Relaxed surfaces of KCsRb2Te2O6 (P-3)

Miller indices refer to the conventional cell with roughly a = 6.5 Å, c = 7.3 Å. A slab's termination, or an adsorbate's site, needn't be the most stable one. Unless it was free, the lattice is the bulk crystal's, which may come from another functional.

A (0001) slab (4 Cs, 4 K, 24 O, 8 Rb and 8 Te atoms), relaxed in r2SCAN+rVV10 with the first 22 atoms held:
48
Lattice="6.4727 0 0 0 11.2111 0 0 0 30.8741" pbc="T T F"
Rb 0 3.737 12.661
Rb 3.236 9.343 12.661
O 4.297 0.605 13.689
O 1.612 1.582 13.689
O 3.8 3.419 13.689
O 1.061 6.211 13.689
O 4.848 7.187 13.689
O 0.564 9.025 13.689
Te 3.236 1.869 14.554
Te 0 7.474 14.554
K 0 0 15.437
K 3.236 5.606 15.437
Te 0 3.737 16.321
Te 3.236 9.343 16.321
O 5.909 2.187 17.185
O 1.625 4.024 17.185
O 5.412 5.001 17.185
O 2.673 7.792 17.185
O 4.861 9.63 17.185
O 2.176 10.606 17.185
Rb 3.236 1.869 18.213
Rb 0 7.474 18.213
K 6.221 0.057 8.318
Te 3.086 9.296 9.047
Te 0.054 3.767 9.126
O 1.981 10.734 9.46
O 5.675 2.171 9.601
O 4.669 9.826 9.894
O 1.586 3.58 10.141
O 5.622 5.001 10.171
O 2.463 8.041 10.246
Rb 3.305 1.694 10.889
Rb 6.299 7.533 10.999
Cs 3.161 5.53 11.651
Cs 0.047 0.05 11.836
Cs 3.19 5.555 19.038
Cs 0.076 0.075 19.223
Rb 3.41 9.284 19.875
Rb 6.404 3.911 19.985
O 0.773 8.776 20.628
O 4.087 0.605 20.703
O 1.65 2.025 20.733
O 5.041 6.991 20.98
O 4.034 3.434 21.273
O 1.256 6.083 21.414
Te 3.183 1.838 21.748
Te 0.15 7.521 21.827
K 3.488 5.549 22.556

A (2-1-12) slab (5 Cs, 5 K, 30 O, 10 Rb and 10 Te atoms), relaxed in r2SCAN+rVV10 with the first 28 atoms held:
60
Lattice="9.7168 0 0 0 11.2111 0 0 0 30.1158" pbc="T T F"
K 5.405 0 12.644
O 7.783 1.582 12.607
Cs 0.547 5.606 12.644
O 3.027 9.63 12.682
O 7.416 6.211 13.018
Rb 1.178 1.869 13.208
Te 6.064 7.474 13.233
O 7.085 9.025 13.388
O 1.57 7.792 14.314
Rb 7.476 3.737 14.494
Te 2.59 9.343 14.469
O 1.239 10.606 14.685
O 5.627 7.187 15.02
Cs 8.108 0 15.058
O 0.872 4.024 15.095
K 3.249 5.606 15.058
O 5.26 0.605 15.431
Te 3.908 1.869 15.646
Rb 8.739 7.474 15.622
O 4.929 3.419 15.802
O 9.131 2.187 16.728
Te 0.434 3.737 16.883
Rb 5.32 9.343 16.907
O 8.799 5.001 17.098
O 3.471 1.582 17.434
K 1.093 0 17.472
Cs 5.952 5.606 17.472
O 8.433 9.63 17.509
Te 0.33 7.484 8.75
O 1.046 5.918 9.46
O 1.524 8.68 9.527
Rb 1.947 3.49 9.764
O 8.572 7.708 9.848
Cs 2.761 11.034 10.048
O 4.922 4.445 10.34
K 7.441 5.449 10.331
O 0.162 0.802 10.773
Te 8.306 1.797 10.829
Rb 3.366 6.992 10.759
O 9.067 3.482 10.961
O 3.871 2.03 11.599
Rb 9.567 9.36 11.921
Te 4.69 3.662 12.009
O 3.183 4.626 12.529
O 3.315 6.585 17.587
Te 1.809 7.549 18.107
Rb 6.648 1.851 18.195
O 2.627 9.181 18.517
O 7.148 7.73 19.155
Te 7.909 9.414 19.287
O 6.336 10.409 19.343
Rb 3.133 4.219 19.357
K 8.774 5.762 19.785
O 1.576 6.767 19.776
Cs 3.737 0.177 20.067
O 7.643 3.503 20.267
Rb 4.551 7.721 20.352
O 4.975 2.531 20.588
O 5.453 5.293 20.656
Te 6.168 3.727 21.366

A (01-11) slab (6 Cs, 6 K, 36 O, 12 Rb and 12 Te atoms), relaxed in r2SCAN+rVV10 with the first 26 atoms held:
72
Lattice="9.7168 0 0 4.3117 12.2063 0 0 0 29.6818" pbc="T T F"
Cs 7.014 0.955 12.624
Cs 9.17 7.058 12.624
O 11.642 5.587 13.206
O 13.798 11.69 13.206
Rb 9.802 3.402 13.584
Rb 11.958 9.505 13.584
Te 3.653 5.574 13.903
Te 5.809 11.678 13.903
O 7.396 5.377 14.25
O 9.552 11.48 14.25
O 1.559 1.172 14.66
O 3.714 7.276 14.66
K 4.312 1.909 14.841
K 6.468 8.012 14.841
O 7.065 2.646 15.022
O 9.221 8.749 15.022
O 3.383 4.544 15.432
O 5.539 10.648 15.432
Te 7.127 4.347 15.778
Te 9.282 10.45 15.778
Rb 8.538 0.416 16.098
Rb 10.694 6.519 16.098
O 8.854 4.335 16.476
O 11.01 10.438 16.476
Cs 1.609 2.864 17.058
Cs 3.765 8.967 17.058
Cs 6.979 11.195 8.07
O 7.313 4.111 8.911
O 9.203 9.722 8.971
Rb 5.638 1.871 9.2
Rb 7.557 7.26 9.225
Te 9.054 3.734 9.432
Te 11.025 9.793 9.375
O 5.432 9.798 9.887
O 3.476 3.663 10.036
O 11.19 11.554 9.985
O 2.662 0.874 10.163
O 9.469 5.345 10.264
K 9.645 0.01 10.524
K 2.388 6.104 10.457
O 4.991 7.004 10.551
O 8.708 2.624 10.9
O 11.044 8.85 10.978
Te 2.831 2.408 11.232
Te 5.049 8.687 11.34
Rb 6.136 4.608 11.508
Rb 8.478 10.866 11.62
O 4.45 2.018 12.076
O 6.739 8.609 12.124
O 4.04 1.312 17.558
O 6.33 7.904 17.605
Rb 6.613 11.262 18.062
Rb 4.643 5.314 18.174
Te 5.73 1.235 18.341
Te 7.949 7.514 18.45
O 9.452 1.072 18.703
O 11.788 7.298 18.782
O 5.789 2.917 19.131
K 8.392 3.818 19.225
K 10.851 9.912 19.158
O 11.027 4.576 19.418
O 8.118 9.048 19.518
O 7.303 6.258 19.646
O 3.902 10.574 19.696
O 5.347 0.123 19.795
Te 9.471 0.129 20.307
Te 11.442 6.188 20.25
Rb 3.223 2.662 20.457
Rb 5.141 8.051 20.482
O 1.577 0.199 20.711
O 3.466 5.811 20.771
Cs 8.112 10.933 21.612

A (01-12) slab (4 Cs, 4 K, 24 O, 8 Rb and 8 Te atoms), relaxed in r2SCAN+rVV10 with the first 14 atoms held:
48
Lattice="6.4727 0 0 0 13.3495 0 0 0 29.328" pbc="T T F"
O 4.297 11.892 12.761
O 5.412 6.165 13.524
O 1.625 6.985 14.054
O 0.564 0.887 14.276
Te 0 2.659 14.392
Rb 3.236 9.353 14.361
K 3.236 4.708 14.664
Cs 0 11.382 14.664
Te 0 6.756 14.936
Rb 3.236 0.062 14.967
O 5.909 8.528 15.052
O 4.848 2.43 15.274
O 1.061 3.25 15.804
O 2.176 10.872 16.567
Te 0.179 6.764 8.321
K 3.31 8.385 8.887
Rb 3.391 3.798 9.028
O 0.604 8.454 8.951
O 1.541 5.8 9.143
O 5.156 6.325 9.357
O 1.905 1.743 10.58
O 4.744 2.152 10.956
Rb 0.077 4.32 11.233
O 3.682 9.529 11.247
Te 3.218 11.342 11.345
K 6.455 0.162 11.613
Cs 3.234 6.583 11.703
Rb 6.457 8.828 11.739
Te 3.153 2.035 11.923
O 2.819 3.855 12.171
O 1.571 11.198 12.192
O 4.882 11.644 17.205
O 3.646 5.663 17.319
K 0.049 9.42 17.54
Rb 6.415 0.846 17.591
Te 3.392 7.486 17.581
Cs 3.25 2.737 17.782
O 2.641 13.309 17.866
Rb 0.187 5.024 18.017
Te 3.187 11.547 17.983
O 1.847 7.467 18.636
O 4.722 7.789 18.86
O 5.448 2.942 19.624
O 1.695 3.453 20.106
Rb 3.577 5.33 20.339
Cs 0.2 7.81 20.912
Te 0.114 3.306 21.049
O 6.204 5.123 21.287

A (01-12) slab (4 Cs, 4 K, 24 O, 8 Rb and 8 Te atoms), relaxed in r2SCAN+rVV10 with the first 22 atoms held:
48
Lattice="6.4727 0 0 0 13.3495 0 0 0 27.7889" pbc="T T F"
O 1.625 6.985 11.763
O 0.564 0.887 11.985
Te 0 2.659 12.101
Rb 3.236 9.353 12.07
K 3.236 4.708 12.373
Cs 0 11.382 12.373
Te 0 6.756 12.645
Rb 3.236 0.062 12.676
O 5.909 8.528 12.761
O 4.848 2.43 12.983
O 1.061 3.25 13.513
O 2.176 10.872 14.276
O 4.861 11.693 14.806
O 3.8 5.595 15.028
Rb 0 0.711 15.113
Te 3.236 7.366 15.144
Cs 3.236 2.741 15.416
K 0 9.415 15.416
Rb 0 4.77 15.719
Te 3.236 11.464 15.688
O 2.673 13.236 15.804
O 1.612 7.138 16.026
O 1.876 1.48 8.44
Rb 0.256 3.689 8.483
O 4.758 1.987 8.74
Te 3.219 11.122 9.025
O 3.666 9.309 9.085
Cs 3.247 6.471 9.338
K 6.418 13.316 9.346
Te 3.164 1.948 9.686
Rb 6.372 8.84 9.802
O 2.75 3.771 9.87
O 1.563 11.057 9.878
O 4.299 11.719 10.425
O 5.398 6.231 11.21
O 4.311 7.892 16.579
O 5.41 2.404 17.364
O 1.673 3.066 17.911
O 0.487 10.352 17.919
Rb 3.337 5.283 17.987
Te 0.072 12.175 18.103
K 3.291 0.807 18.443
Cs 6.462 7.652 18.451
O 6.043 4.814 18.704
Te 0.017 3.001 18.764
O 4.951 12.135 19.049
Rb 2.98 10.434 19.306
O 1.36 12.643 19.349

A (0001) slab (6 Cs, 6 K, 36 O, 12 Rb and 12 Te atoms), relaxed in r2SCAN+rVV10 with the first 30 atoms held:
72
Lattice="6.4727 0 0 0 11.2111 0 0 0 38.1211" pbc="T T F"
Te 3.236 1.869 14.554
Te 0 7.474 14.554
K 0 0 15.437
K 3.236 5.606 15.437
Te 0 3.737 16.321
Te 3.236 9.343 16.321
O 5.909 2.187 17.185
O 1.625 4.024 17.185
O 5.412 5.001 17.185
O 2.673 7.792 17.185
O 4.861 9.63 17.185
O 2.176 10.606 17.185
Rb 3.236 1.869 18.213
Rb 0 7.474 18.213
Cs 0 0 19.061
Cs 3.236 5.606 19.061
Rb 0 3.737 19.908
Rb 3.236 9.343 19.908
O 4.297 0.605 20.936
O 1.612 1.582 20.936
O 3.8 3.419 20.936
O 1.061 6.211 20.936
O 4.848 7.187 20.936
O 0.564 9.025 20.936
Te 3.236 1.869 21.801
Te 0 7.474 21.801
K 0 0 22.684
K 3.236 5.606 22.684
Te 0 3.737 23.568
Te 3.236 9.343 23.568
K 6.118 0.077 8.305
Te 3.044 9.273 9.095
Te 0.068 3.758 9.171
O 5.422 2.277 9.347
O 1.819 10.62 9.471
O 4.564 9.932 9.967
O 5.699 5.055 10.198
O 2.507 7.975 10.29
O 1.386 3.253 10.371
Rb 3.311 1.532 10.891
Rb 6.27 7.638 10.985
Cs 3.131 5.394 11.542
Cs 0.042 0.198 11.842
Rb 6.453 3.942 12.801
Rb 3.212 9.131 12.798
O 4.199 0.55 13.638
O 4.923 6.965 13.645
O 3.794 3.398 13.655
O 1.249 6.381 13.708
O 0.367 9.089 13.678
O 1.539 1.628 13.822
O 1.698 3.978 24.299
O 2.87 7.728 24.443
O 1.988 10.436 24.413
O 5.915 2.207 24.466
O 5.51 5.055 24.483
O 4.786 9.851 24.476
Rb 3.256 1.663 25.32
Rb 0.024 7.686 25.323
Cs 3.194 5.407 26.279
Cs 0.105 0.212 26.579
Rb 3.439 9.179 27.136
Rb 6.398 4.074 27.23
O 1.851 2.353 27.751
O 0.729 8.842 27.831
O 4.01 0.551 27.923
O 5.145 6.885 28.154
O 1.418 6.197 28.65
O 4.287 3.328 28.774
Te 3.169 1.848 28.95
Te 0.192 7.543 29.026
K 3.591 5.529 29.816

A (01-11) slab (10 Cs, 10 K, 60 O, 20 Rb and 20 Te atoms), relaxed in r2SCAN+rVV10 with the first 46 atoms held:
120
Lattice="9.7168 0 0 4.3117 12.2063 0 0 0 38.5497" pbc="T T F"
O 7.065 2.646 15.022
O 9.221 8.749 15.022
O 3.383 4.544 15.432
O 5.539 10.648 15.432
Te 7.127 4.347 15.778
Te 9.282 10.45 15.778
Rb 8.538 0.416 16.098
Rb 10.694 6.519 16.098
O 8.854 4.335 16.476
O 11.01 10.438 16.476
Cs 1.609 2.864 17.058
Cs 3.765 8.967 17.058
O 4.081 1.393 17.64
O 6.237 7.496 17.64
Rb 4.397 5.312 18.018
Rb 6.553 11.415 18.018
Te 5.809 1.38 18.337
Te 7.965 7.484 18.337
O 9.552 1.183 18.684
O 11.708 7.287 18.684
O 5.87 3.082 19.094
O 8.026 9.185 19.094
K 8.623 3.819 19.275
K 10.779 9.922 19.275
O 1.66 4.555 19.456
O 3.816 10.658 19.456
O 5.539 0.351 19.866
O 7.695 6.454 19.866
Te 9.282 0.153 20.212
Te 11.438 6.257 20.212
Rb 3.133 2.326 20.532
Rb 5.289 8.429 20.532
O 1.293 0.141 20.91
O 3.449 6.244 20.91
Cs 5.921 4.773 21.492
Cs 8.077 10.876 21.492
O 8.393 3.302 22.074
O 10.549 9.405 22.074
Rb 6.553 1.118 22.451
Rb 8.709 7.221 22.451
Te 10.12 3.29 22.771
Te 12.276 9.393 22.771
O 4.147 3.093 23.118
O 6.303 9.196 23.118
O 10.182 4.991 23.527
O 12.338 11.094 23.527
Cs 7.006 11.14 8.089
O 7.33 4.195 8.876
O 9.196 9.626 9.032
Rb 5.716 1.876 9.25
Rb 7.51 7.203 9.215
Te 9.039 3.727 9.427
Te 11.029 9.756 9.374
O 5.4 9.762 9.869
O 11.155 11.517 9.992
O 2.657 0.868 10.135
O 3.528 3.65 10.066
O 9.476 5.262 10.383
K 2.406 6.092 10.494
K 13.931 12.18 10.505
O 5.023 6.984 10.624
O 8.593 2.544 10.809
O 11.141 8.803 10.966
Te 2.839 2.384 11.224
Te 5.036 8.693 11.361
Rb 6.147 4.582 11.553
Rb 8.477 10.906 11.628
O 4.429 1.947 12.097
O 6.72 8.69 12.16
Cs 9.163 7.156 12.573
Cs 7.024 0.905 12.679
O 13.805 11.652 13.177
O 11.626 5.676 13.253
Rb 9.754 3.488 13.456
Rb 11.971 9.458 13.606
Te 3.647 5.595 13.921
Te 5.8 11.705 13.921
O 7.385 5.366 14.232
O 9.552 11.482 14.252
O 1.457 1.203 14.674
O 3.774 7.282 14.692
K 4.282 1.883 14.853
K 6.489 8.013 14.852
K 3.197 5.727 23.698
K 5.404 11.857 23.697
O 3.917 0.331 23.875
O 5.912 6.458 23.857
O 9.851 2.258 24.297
O 12.018 8.375 24.317
Te 3.886 2.035 24.628
Te 6.039 8.145 24.629
Rb 7.431 4.283 24.944
Rb 9.648 10.253 25.094
O 7.777 8.064 25.297
O 5.598 2.088 25.373
Cs 8.067 0.629 25.871
Cs 10.24 6.585 25.977
O 2.966 5.05 26.39
O 5.257 11.793 26.452
Rb 1.209 2.834 26.921
Rb 3.539 9.158 26.996
Te 4.65 5.047 27.189
Te 6.847 11.357 27.325
O 8.261 4.937 27.584
O 10.81 11.196 27.74
O 4.663 6.756 27.926
K 5.471 1.561 28.044
K 7.28 7.648 28.056
O 9.927 8.479 28.167
O 2.717 0.666 28.414
O 6.158 10.09 28.484
O 8.247 2.223 28.558
O 4.286 3.978 28.68
Te 10.364 10.013 29.123
Te 8.374 3.984 29.176
Rb 11.892 6.538 29.335
Rb 13.687 11.864 29.3
O 10.207 4.115 29.517
O 12.073 9.546 29.674
Cs 2.68 2.6 30.46

A (01-12) slab (6 Cs, 6 K, 36 O, 12 Rb and 12 Te atoms), relaxed in r2SCAN+rVV10 with the first 26 atoms held:
72
Lattice="6.4727 0 0 0 13.3495 0 0 0 35.4142" pbc="T T F"
K 3.236 4.708 14.664
Cs 0 11.382 14.664
Te 0 6.756 14.936
Rb 3.236 0.062 14.967
O 5.909 8.528 15.052
O 4.848 2.43 15.274
O 1.061 3.25 15.804
O 2.176 10.872 16.567
O 4.861 11.693 17.097
O 3.8 5.595 17.319
Rb 0 0.711 17.404
Te 3.236 7.366 17.435
Cs 3.236 2.741 17.707
K 0 9.415 17.707
Rb 0 4.77 18.01
Te 3.236 11.464 17.979
O 2.673 13.236 18.095
O 1.612 7.138 18.317
O 4.297 7.958 18.847
O 5.412 2.231 19.61
O 1.625 3.051 20.141
Rb 3.236 5.419 20.447
O 0.564 10.302 20.362
Te 0 12.074 20.478
K 3.236 0.773 20.75
Cs 0 7.448 20.75
Te 0.094 6.719 8.311
K 3.201 8.286 8.866
O 0.459 8.428 8.922
Rb 3.334 3.792 9.022
O 1.491 5.816 9.151
O 5.08 6.237 9.339
O 1.854 1.744 10.573
O 4.697 2.14 10.948
Rb 0.039 4.302 11.225
O 3.567 9.46 11.195
Te 3.173 11.288 11.292
K 6.413 0.135 11.593
Cs 3.197 6.556 11.741
Rb 6.389 8.85 11.728
Te 3.109 2.003 11.915
O 2.774 3.815 12.216
O 1.533 11.215 12.161
O 4.298 11.784 12.69
O 5.51 6.186 13.442
O 1.687 6.999 14.178
O 0.555 0.875 14.282
Te 0 2.653 14.396
Rb 3.239 9.363 14.376
Te 6.47 2.839 21.008
Rb 3.232 9.51 21.011
O 5.907 4.615 21.088
O 4.841 11.845 21.352
O 1.044 12.701 21.886
O 2.214 6.602 22.731
O 4.826 7.707 23.253
O 3.592 1.621 23.42
Te 3.306 3.449 23.629
K 6.434 5.421 23.614
Rb 6.333 10.237 23.654
O 2.447 9.222 23.77
Cs 3.165 12.04 23.85
Rb 0.079 1.025 24.077
Te 3.145 7.53 24.051
O 1.754 3.429 24.675
O 4.615 3.804 24.919
O 5.344 12.261 25.697
O 1.6 12.75 26.155
Rb 3.475 1.304 26.395
Cs 0.113 3.802 26.949
Te 0.022 12.637 27.11
O 6.129 1.111 27.32
